Relaxed structures: Cmcm NbB(010) on P-4m2 InGaAs2(112) [zincblende (110)]

9 cells of NbB(010) on 2 of InGaAs2(112), with [100] along [20-1]; the film is strained by +3.0% and +0.6% in the plane and −0.7% along its normal. The learned potential PET-MAD placed the film on the substrate, for up to three pairs of terminations. DFT then relaxed up to 6 Å on each side of the interface, with the rest of the substrate held and the rest of the film rigid, and the same atoms of each slab alone.

The strained slab of Cmcm NbB(010) alone (54 B and 54 Nb atoms), relaxed in r2SCAN+rVV10:
108
Lattice="5.8388 8.3214 0 -5.8388 8.3214 0 0 0 24" pbc="T T F"
Nb -0.4 2.846 6.45
Nb -2.995 4.695 6.45
Nb 1.546 5.62 6.45
Nb -1.049 7.469 6.45
Nb 3.493 8.394 6.45
Nb -3.644 9.318 6.45
Nb 0.898 10.243 6.45
Nb -1.697 12.092 6.45
Nb 0.249 14.866 6.45
B -0.075 0.534 7.189
B 1.871 3.308 7.189
B -0.724 5.157 7.189
B 3.817 6.082 7.189
B -3.319 7.006 7.189
B 1.222 7.931 7.189
B -1.373 9.78 7.189
B 3.168 10.705 7.189
B 0.573 12.554 7.189
B 0.574 4.233 8.145
B -2.022 6.082 8.145
B 2.52 7.006 8.145
B -4.617 7.931 8.145
B -0.075 8.856 8.145
B 4.466 9.78 8.145
B -2.67 10.705 8.145
B 1.871 11.63 8.145
B -0.724 13.479 8.145
Nb 0.898 1.921 8.905
Nb -1.697 3.77 8.905
Nb 2.844 4.695 8.905
Nb 0.249 6.544 8.905
Nb 4.791 7.469 8.905
Nb -2.346 8.393 8.905
Nb 2.196 9.318 8.905
Nb -0.4 11.167 8.905
Nb 1.547 13.941 8.905
Nb 0.573 4.233 10.758
Nb -2.022 6.082 10.758
Nb 2.52 7.006 10.758
Nb -4.617 7.931 10.758
Nb -0.075 8.856 10.758
Nb 4.466 9.78 10.758
Nb -2.671 10.705 10.758
Nb 1.871 11.629 10.758
Nb -0.724 13.479 10.758
B 0.898 1.921 11.482
B -1.697 3.77 11.482
B 2.844 4.694 11.482
B 0.249 6.544 11.482
B 4.79 7.468 11.482
B -2.346 8.393 11.482
B 2.195 9.317 11.482
B -0.4 11.167 11.482
B 1.546 13.94 11.482
B -0.4 2.847 12.52
B -2.995 4.696 12.52
B 1.546 5.62 12.52
B -1.049 7.47 12.52
B 3.492 8.394 12.52
B -3.644 9.319 12.52
B 0.897 10.243 12.52
B -1.698 12.093 12.52
B 0.249 14.867 12.52
Nb -0.075 0.535 13.246
Nb 1.871 3.309 13.246
Nb -0.724 5.158 13.246
Nb 3.817 6.083 13.246
Nb -3.319 7.007 13.246
Nb 1.222 7.932 13.246
Nb -1.373 9.781 13.246
Nb 3.168 10.706 13.246
Nb 0.573 12.555 13.246
Nb -0.4 2.844 15.069
Nb -2.995 4.693 15.069
Nb 1.547 5.617 15.069
Nb -1.048 7.467 15.069
Nb 3.493 8.391 15.069
Nb -3.643 9.316 15.069
Nb 0.898 10.24 15.069
Nb -1.697 12.09 15.069
Nb 0.249 14.863 15.069
B -0.074 0.532 15.804
B 1.872 3.306 15.804
B -0.723 5.155 15.804
B 3.818 6.08 15.804
B -3.318 7.005 15.804
B 1.223 7.929 15.804
B -1.372 9.778 15.804
B 3.169 10.703 15.804
B 0.574 12.552 15.804
B 0.575 4.229 16.788
B -2.021 6.078 16.788
B 2.521 7.003 16.788
B -4.616 7.927 16.788
B -0.074 8.852 16.788
B 4.467 9.776 16.788
B -2.669 10.701 16.788
B 1.872 11.626 16.788
B -0.723 13.475 16.788
Nb 0.9 1.919 17.492
Nb -1.695 3.768 17.492
Nb 2.847 4.693 17.492
Nb 0.252 6.542 17.492
Nb 4.793 7.467 17.492
Nb -2.343 8.391 17.492
Nb 2.198 9.316 17.492
Nb -0.397 11.165 17.492
Nb 1.549 13.939 17.492
